Relaxed structures from a DFT study of the gas-phase protolysis CuCl + (CH3)3CNH2 → Cu((CH3)3CNH) + HCl

They can include metastable forms and fragments. Learned potentials proposed many of the starting structures.

A free molecule (4 C, 1 Cu, 10 H and 1 N atoms, singlet), relaxed in ωB97X-D3(BJ):
16
pbc="F F F"
Cu -1.543 -1.05 2.204
C -0.137 1.195 -1.001
H 0.81 1.258 -1.564
H -0.95 1.03 -1.727
H -0.318 2.158 -0.501
C -0.104 0.058 0.037
C 1.015 0.33 1.047
H 1.998 0.404 0.553
H 1.072 -0.489 1.787
H 0.818 1.267 1.589
C 0.169 -1.275 -0.684
H 0.213 -2.098 0.05
H -0.644 -1.501 -1.393
H 1.119 -1.258 -1.245
N -1.382 0.065 0.757
H -2.135 -0.095 0.093

The reactants' complex (4 C, 1 Cl, 1 Cu, 11 H and 1 N atoms, singlet), relaxed in ωB97X-D3(BJ):
18
pbc="F F F"
Cu -1.285 -0.935 2.042
Cl -1.98 -2.621 3.07
C -0.827 -0.587 -1.109
H -1.703 0.026 -1.376
H -1.185 -1.493 -0.594
H -0.33 -0.891 -2.042
C 0.144 0.195 -0.223
C 0.637 1.458 -0.936
H 1.318 2.038 -0.291
H 1.185 1.197 -1.854
H -0.207 2.108 -1.221
C 1.32 -0.685 0.202
H 1.995 -0.143 0.884
H 1.904 -0.992 -0.679
H 0.965 -1.592 0.717
N -0.598 0.582 1.022
H -1.369 1.199 0.771
H 0.015 1.137 1.615
